Relaxed structures: P63/mmc Zr(0001) on R-3m B(10-11)

7 cells of Zr(0001) on 3 of B(10-11), with [41-50] along [2-31-1]; the film is strained by +2.8% and −1.0% in the plane and −0.7% along its normal. The learned potential PET-MAD placed the film on the substrate, for up to three pairs of terminations. DFT then relaxed up to 6 Å on each side of the interface, with the rest of the substrate held and the rest of the film rigid, and the same atoms of each slab alone.

The interface (B144Zr35), relaxed in r2SCAN+rVV10:
179
Lattice="-7.344 -4.4025 0 7.344 -4.4025 0 0 0 40.32" pbc="T T F"
B -2.446 -6.132 6.933
B 2.45 -6.132 6.933
B -4.895 -3.325 6.885
B 0.001 -3.325 6.885
B 4.897 -3.325 6.885
B 0.002 -1.73 6.933
B -0.899 -6.924 7.322
B 0.896 -6.925 7.321
B -3.347 -2.522 7.322
B -1.552 -2.523 7.321
B 1.549 -2.522 7.322
B 3.344 -2.523 7.321
B -3.322 -5.492 8.246
B -1.572 -5.492 8.247
B 1.574 -5.492 8.246
B 3.324 -5.492 8.247
B -5.786 -3.996 8.18
B -4.008 -3.996 8.181
B -0.89 -3.996 8.18
B 0.888 -3.996 8.181
B 4.006 -3.996 8.18
B 5.784 -3.996 8.181
B -0.874 -1.09 8.246
B 0.876 -1.09 8.247
B -1.005 -6.967 9.113
B 1.007 -6.967 9.112
B -3.453 -2.564 9.113
B -1.441 -2.565 9.112
B 1.443 -2.564 9.113
B 3.455 -2.565 9.112
B -4.896 -3.492 9.597
B 0 -3.492 9.597
B 4.896 -3.492 9.597
B -2.448 -6.112 9.683
B 2.448 -6.112 9.683
B 0 -1.71 9.683
B 0.001 -6.441 10.719
B -2.447 -2.038 10.719
B 2.449 -2.038 10.719
B -4.896 -4.636 10.812
B 0 -4.636 10.812
B 4.896 -4.636 10.812
B -3.453 -5.583 11.295
B -1.443 -5.583 11.295
B 1.443 -5.583 11.295
B 3.453 -5.583 11.295
B -1.005 -1.181 11.295
B 1.005 -1.181 11.295
B -0.871 -7.053 12.142
B 0.871 -7.053 12.142
B -3.319 -2.65 12.142
B -1.577 -2.65 12.142
B 1.577 -2.65 12.142
B 3.319 -2.65 12.142
B -5.767 -4.156 12.222
B -4.025 -4.156 12.222
B -0.871 -4.156 12.222
B 0.871 -4.156 12.222
B 4.025 -4.156 12.222
B 5.767 -4.156 12.222
B -3.453 -5.625 13.069
B -1.443 -5.625 13.069
B 1.443 -5.625 13.069
B 3.453 -5.625 13.069
B -1.005 -1.223 13.069
B 1.005 -1.223 13.069
B 0 -6.568 13.571
B -2.448 -2.166 13.571
B 2.448 -2.166 13.571
B -4.896 -4.781 13.663
B 0 -4.781 13.663
B 4.896 -4.781 13.663
B -2.448 -5.066 14.717
B 2.448 -5.066 14.717
B 0 -0.664 14.717
B 0 -7.682 14.809
B -2.448 -3.279 14.809
B 2.448 -3.279 14.809
B -5.901 -4.222 15.311
B -3.891 -4.222 15.311
B -1.005 -4.222 15.311
B 1.005 -4.222 15.311
B 3.891 -4.222 15.311
B 5.901 -4.222 15.311
B -0.871 -7.197 16.238
B 0.871 -7.197 16.238
B -3.319 -5.691 16.158
B -1.577 -5.691 16.158
B 1.577 -5.691 16.158
B 3.319 -5.691 16.158
B -3.319 -2.795 16.238
B -1.577 -2.795 16.238
B 1.577 -2.795 16.238
B 3.319 -2.795 16.238
B -0.871 -1.289 16.158
B 0.871 -1.289 16.158
B -5.901 -4.264 17.085
B -3.891 -4.264 17.085
B -1.005 -4.264 17.085
B 1.005 -4.264 17.085
B 3.891 -4.264 17.085
B 5.901 -4.264 17.085
B -2.459 -5.213 17.582
B 2.458 -5.204 17.599
B 0.001 -0.795 17.571
B -0.003 -7.817 17.681
B -2.441 -3.423 17.675
B 2.443 -3.42 17.679
B -4.86 -3.686 18.738
B 0.011 -3.695 18.692
B -2.475 -6.337 18.814
B 4.856 -3.71 18.783
B -0.007 -1.906 18.787
B 2.486 -6.297 18.867
B -1.011 -7.28 19.271
B 1.027 -7.269 19.297
B 1.455 -2.859 19.285
B -1.449 -2.85 19.264
B -3.438 -2.848 19.406
B 3.45 -2.849 19.431
B -1.526 -5.809 20.148
B -5.758 -4.346 20.122
B -0.845 -4.311 20.104
B -4.028 -4.33 20.186
B 0.861 -4.328 20.163
B 5.772 -4.298 20.226
B -0.879 -1.414 20.217
B 0.861 -1.43 20.192
B -3.28 -5.8 20.273
B 1.553 -5.846 20.274
B 4.035 -4.287 20.346
B 3.309 -5.828 20.382
B -0.885 -7.245 21.047
B -1.512 -2.904 20.998
B 1.478 -2.881 21.019
B 0.931 -7.346 21.09
B -3.416 -2.933 21.228
B 3.424 -2.813 21.255
B -2.212 -6.242 21.631
B -4.973 -3.905 21.576
B -0.012 -3.772 21.596
B -0.042 -2.021 21.64
B 2.351 -6.498 21.744
B 5.007 -3.631 21.717
Zr 0.388 -5.678 23.234
Zr 3.646 -5.029 23.153
Zr 6.875 -4.499 23.202
Zr -1.594 -3.211 23.411
Zr 1.492 -2.666 23.416
Zr -2.834 -6.471 23.77
Zr -4.755 -3.583 23.792
Zr -1.928 -1.331 25.837
Zr -0.654 -7.166 25.874
Zr 2.291 -6.244 26.006
Zr 0.118 -3.974 26.005
Zr 3.301 -3.363 26.036
Zr 1.203 -0.897 25.962
Zr -2.889 -4.47 26.1
Zr -2.67 -6.362 28.517
Zr 0.477 -5.734 28.517
Zr 3.625 -5.105 28.517
Zr 6.772 -4.476 28.517
Zr -4.768 -3.847 28.517
Zr -1.621 -3.218 28.517
Zr 1.526 -2.589 28.517
Zr -0.886 -7.05 31.114
Zr 2.261 -6.421 31.114
Zr -2.985 -4.534 31.114
Zr 0.163 -3.905 31.114
Zr 3.31 -3.276 31.114
Zr -1.935 -1.389 31.114
Zr 1.212 -0.76 31.114
Zr -2.681 -6.374 33.526
Zr 0.466 -5.745 33.526
Zr 3.614 -5.116 33.526
Zr 6.761 -4.487 33.526
Zr -4.779 -3.858 33.526
Zr -1.632 -3.229 33.526
Zr 1.516 -2.6 33.526

The strained slab of P63/mmc Zr(0001) alone (Zr35), relaxed in r2SCAN+rVV10:
35
Lattice="-7.344 -4.4025 0 7.344 -4.4025 0 0 0 23.04" pbc="T T F"
Zr -2.562 -6.428 6.526
Zr 0.583 -5.798 6.528
Zr 3.733 -5.17 6.525
Zr 6.88 -4.54 6.527
Zr -4.661 -3.911 6.526
Zr -1.514 -3.283 6.527
Zr 1.635 -2.652 6.526
Zr -0.811 -7.093 8.92
Zr 2.338 -6.464 8.92
Zr -2.909 -4.578 8.919
Zr 0.238 -3.946 8.92
Zr 3.386 -3.32 8.92
Zr -1.861 -1.432 8.92
Zr 1.288 -0.803 8.921
Zr -2.608 -6.398 11.517
Zr 0.54 -5.769 11.517
Zr 3.687 -5.141 11.517
Zr 6.835 -4.512 11.517
Zr -4.706 -3.883 11.517
Zr -1.559 -3.254 11.517
Zr 1.589 -2.625 11.517
Zr -0.824 -7.085 14.115
Zr 2.324 -6.456 14.115
Zr -2.922 -4.57 14.115
Zr 0.225 -3.941 14.115
Zr 3.373 -3.312 14.115
Zr -1.873 -1.425 14.115
Zr 1.274 -0.796 14.115
Zr -2.619 -6.41 16.526
Zr 0.529 -5.781 16.526
Zr 3.676 -5.152 16.526
Zr 6.824 -4.523 16.526
Zr -4.717 -3.894 16.526
Zr -1.569 -3.265 16.526
Zr 1.578 -2.636 16.526
